Orthorhombic ZrW3 from first principles

This crystal was derived from TiW3 (Immm; itself a constructed crystal) by replacing Ti by Zr.

r2SCAN: meta-GGA DFT (VASP), gave the structure
PBEsol: plane-wave DFT (VASP), relaxed for itself
RPA@r2SCAN: random-phase approximation (VASP), at the r2SCAN geometry
PET-OMAD-S: machine-learned potential, relaxed for itself

Computing times, on virtual CPUs of a shared AMD EPYC server
Method | k-points | One run
r2SCAN (VASP) | 13×13×13 | not given
r2SCAN (GPAW) | 13×13×13 | 7.8 min on 8 CPUs
PBEsol (VASP) | 13×13×13 | not given
revTPSS (VASP) | 13×13×13 | not given
MS0 (VASP) | 13×13×13 | not given
RPA@r2SCAN (VASP) | n/a | not given
PET-OMAD-S | n/a | under 1 s on 1 CPU
One run is the wall time to compute the 4-atom cell from scratch, at fixed geometry with those k-points, plus any analysis of its bands, orbitals and charges, which differs between methods. The RPA's time for a cell covers about twenty starts of its program, on the primitive cell and several k-meshes, which count as one run.

The RPA's numerical error is about 5 meV per atom in a crystal with a clear gap and 15 in one without, or at times three times that, so it doesn't resolve smaller differences. The Fermi velocity is from interpolated bands, which at times puts it 10 to 20% too low. The density of states is a broadened average over interpolated bands, and can be 20% or more from the value at the Fermi level itself.

The crystal is orthorhombic, Immm (No. 71), with a = 3.227 Å, b = 4.594 Å, c = 9.259 Å. Its sites are Zr 2a (0, 0, 0); W 2c (0, 0, 1/2), 4j (0, 1/2, 0.240).

Property | r2SCAN | PBEsol | RPA@r2SCAN | PET-OMAD-S
Formation energy (eV/atom) | 0.103 | 0.068 | 0.111 | 0.085
Volume per atom (Å³) | 17.16 | 16.79 | n/a | 16.80
Bulk modulus (GPa) | n/a | n/a | n/a | 219
Density of states at E_F (states/eV per atom) | 0.66 | 0.64 | n/a | n/a
Highest phonon at Γ (cm⁻¹) | n/a | 265 | n/a | 256
Mean Fermi velocity (10⁵ m/s) | 5.1 | 5.5 | n/a | n/a

It has no band gap in r2SCAN, and the states at the Fermi level are mainly W d and Zr d.

At 0 K, PBEsol finds no imaginary vibration at the zone centre. In r2SCAN it is unstable against its elements.